Relaxed structures from a DFT study of Cd on Ga's site at the antiphase boundary on (110) in GaP (F-43m); after sliding sideways from the ideal structure

They can include metastable forms, forms that only their symmetry keeps from distorting, and reference structures, such as a clean host or a free molecule. Many lattices were held, and may come from another functional. Learned potentials proposed many of the starting structures, and made any amorphous part.

A periodic cell with the fault and a point defect at one site (1 Cd, 107 Ga and 108 P atoms, charge -1), relaxed in r2SCAN:
216
Lattice="0 10.9329 0 -11.5961 0 0 0 0 34.8195" pbc="T T T"
P -7.731 4.309 0.94
P -3.865 4.309 0.94
P 0 4.308 0.937
P -7.73 9.776 0.94
P -3.866 9.776 0.94
P 0 9.776 0.94
Ga -9.663 2.943 0.958
Ga -5.798 2.944 0.959
Ga -1.933 2.943 0.958
Ga -9.663 8.41 0.959
Ga -5.798 8.409 0.959
Ga -1.933 8.41 0.959
Ga -7.732 0.211 2.863
Ga -3.868 0.211 2.863
Ga -0.002 0.211 2.864
P -9.665 1.577 2.9
P -5.8 1.579 2.901
P -1.935 1.577 2.9
Ga -7.733 5.676 2.865
Ga -3.867 5.676 2.865
Ga -0.002 5.677 2.858
P -9.665 7.044 2.9
P -5.8 7.043 2.901
P -1.934 7.044 2.9
Ga -9.666 2.959 4.841
Ga -5.801 2.961 4.841
Ga -1.936 2.959 4.84
P -7.734 4.321 4.784
P -3.868 4.321 4.784
P -0.003 4.319 4.773
Ga -9.666 8.428 4.839
Ga -5.801 8.426 4.84
Ga -1.936 8.428 4.839
P -7.733 9.787 4.781
P -3.869 9.787 4.781
P -0.003 9.787 4.782
Ga -7.733 0.089 6.798
Ga -3.871 0.089 6.798
Ga -0.004 0.088 6.8
P -9.667 1.506 6.753
P -5.802 1.51 6.754
P -1.938 1.506 6.753
Ga -7.737 5.559 6.8
Ga -3.868 5.559 6.8
Ga -0.004 5.558 6.785
P -9.668 6.979 6.751
P -5.802 6.976 6.754
P -1.936 6.979 6.751
Ga -7.741 4.014 8.645
Ga -3.865 4.014 8.645
Ga -0.005 4.01 8.62
Ga -7.733 9.48 8.645
Ga -3.872 9.48 8.645
Ga -0.005 9.481 8.65
P -9.67 2.593 8.676
P -5.803 2.604 8.674
P -1.936 2.593 8.676
P -9.667 8.062 8.678
P -5.803 8.057 8.681
P -1.939 8.062 8.678
Ga -9.668 1.149 10.613
Ga -1.938 1.149 10.613
Ga -5.803 1.158 10.601
P -0.005 5.244 10.617
Ga -9.671 6.607 10.602
Ga -5.803 6.591 10.599
Ga -1.935 6.607 10.602
P -7.729 10.727 10.645
P -3.878 10.727 10.645
P -7.74 5.241 10.655
P -3.866 5.241 10.655
P -0.005 10.722 10.653
P -9.672 2.522 12.547
P -5.803 2.524 12.543
P -1.932 2.522 12.546
P -9.654 8.014 12.512
P -5.803 7.966 12.525
P -1.952 8.014 12.512
Ga -7.741 3.886 12.589
Ga -3.864 3.886 12.589
Ga -0.004 3.913 12.561
Ga -7.715 9.351 12.557
Ga -3.89 9.351 12.557
Ga -0.005 9.361 12.58
P -0.003 5.338 14.393
Ga -9.64 1.13 14.494
Ga -5.801 1.146 14.492
Ga -1.962 1.131 14.495
P -7.745 5.254 14.506
P -3.858 5.254 14.506
Ga -9.672 6.641 14.455
Ga -5.801 6.601 14.486
Ga -1.93 6.641 14.455
P -7.717 10.692 14.483
P -3.885 10.692 14.482
P -0.003 10.723 14.5
P -9.573 2.437 16.426
P -2.022 2.44 16.426
P -5.799 2.521 16.426
Cd -11.594 3.894 16.426
Ga -7.734 3.857 16.426
Ga -3.864 3.857 16.426
P -9.667 7.982 16.426
P -5.8 7.973 16.426
P -1.933 7.982 16.426
Ga -7.733 9.342 16.426
Ga -3.867 9.342 16.426
Ga -0.002 9.351 16.426
P -7.741 5.254 18.347
P -3.855 5.254 18.346
Ga -9.637 1.131 18.358
Ga -5.797 1.146 18.361
Ga -1.959 1.132 18.357
Ga -9.669 6.641 18.397
Ga -5.798 6.601 18.367
Ga -1.927 6.641 18.397
P -7.713 10.692 18.37
P -3.881 10.692 18.37
P 0 10.723 18.352
P 0 5.339 18.458
P -9.667 2.522 20.305
P -5.796 2.524 20.309
P -1.926 2.522 20.305
Ga -11.594 3.914 20.29
Ga -7.734 3.886 20.263
Ga -3.858 3.887 20.263
P -9.648 8.014 20.341
P -5.797 7.966 20.328
P -1.945 8.014 20.341
Ga -11.594 9.362 20.272
Ga -7.709 9.351 20.295
Ga -3.884 9.351 20.295
Ga -9.66 1.15 22.239
Ga -1.93 1.15 22.239
P -11.593 5.244 22.235
P -7.732 5.241 22.198
P -3.858 5.241 22.198
P -11.593 10.723 22.199
P -7.721 10.728 22.208
P -3.869 10.728 22.207
Ga -5.795 1.158 22.251
Ga -9.663 6.607 22.251
Ga -5.795 6.591 22.254
Ga -1.927 6.607 22.25
P -9.661 2.593 24.176
P -5.794 2.604 24.178
P -1.927 2.593 24.176
Ga -11.592 4.01 24.232
Ga -7.732 4.014 24.208
Ga -3.856 4.014 24.208
P -9.658 8.063 24.174
P -5.794 8.058 24.171
P -1.93 8.063 24.174
Ga -11.592 9.481 24.203
Ga -7.725 9.481 24.207
Ga -3.863 9.481 24.207
Ga -11.592 0.088 26.053
Ga -7.725 0.089 26.055
Ga -3.862 0.089 26.055
P -9.659 1.506 26.1
P -5.794 1.511 26.098
P -1.929 1.506 26.1
Ga -11.592 5.558 26.067
Ga -7.728 5.559 26.053
Ga -3.859 5.559 26.053
P -9.66 6.979 26.101
P -5.794 6.976 26.099
P -1.928 6.979 26.101
Ga -9.659 2.959 28.012
Ga -5.794 2.961 28.011
Ga -1.929 2.959 28.012
Ga -9.659 8.428 28.013
Ga -5.794 8.426 28.012
Ga -1.929 8.428 28.013
P -11.592 4.32 28.079
P -7.727 4.321 28.069
P -3.861 4.321 28.069
P -11.592 9.787 28.071
P -7.726 9.787 28.072
P -3.862 9.787 28.072
Ga -11.593 0.211 29.989
Ga -7.727 0.211 29.99
Ga -3.863 0.211 29.99
P -9.66 1.578 29.952
P -5.795 1.579 29.952
P -1.93 1.578 29.952
Ga -11.593 5.677 29.994
Ga -7.728 5.677 29.988
Ga -3.862 5.677 29.988
P -9.66 7.044 29.953
P -5.795 7.043 29.952
P -1.929 7.044 29.953
Ga -9.661 2.943 31.894
Ga -5.796 2.944 31.894
Ga -1.93 2.943 31.894
P -11.594 4.309 31.915
P -7.729 4.31 31.913
P -3.863 4.31 31.913
Ga -9.661 8.41 31.894
Ga -5.796 8.409 31.894
Ga -1.931 8.41 31.894
P -11.594 9.776 31.913
P -7.728 9.776 31.913
P -3.863 9.776 31.913
Ga -7.729 0.21 33.836
Ga -3.865 0.21 33.836
Ga 0.001 0.21 33.836
P -9.662 1.577 33.836
P -5.797 1.578 33.836
P -1.932 1.577 33.836
Ga -11.595 5.677 33.836
Ga -7.73 5.676 33.836
Ga -3.864 5.676 33.836
P -9.662 7.045 33.836
P -5.797 7.044 33.836
P -1.931 7.045 33.836
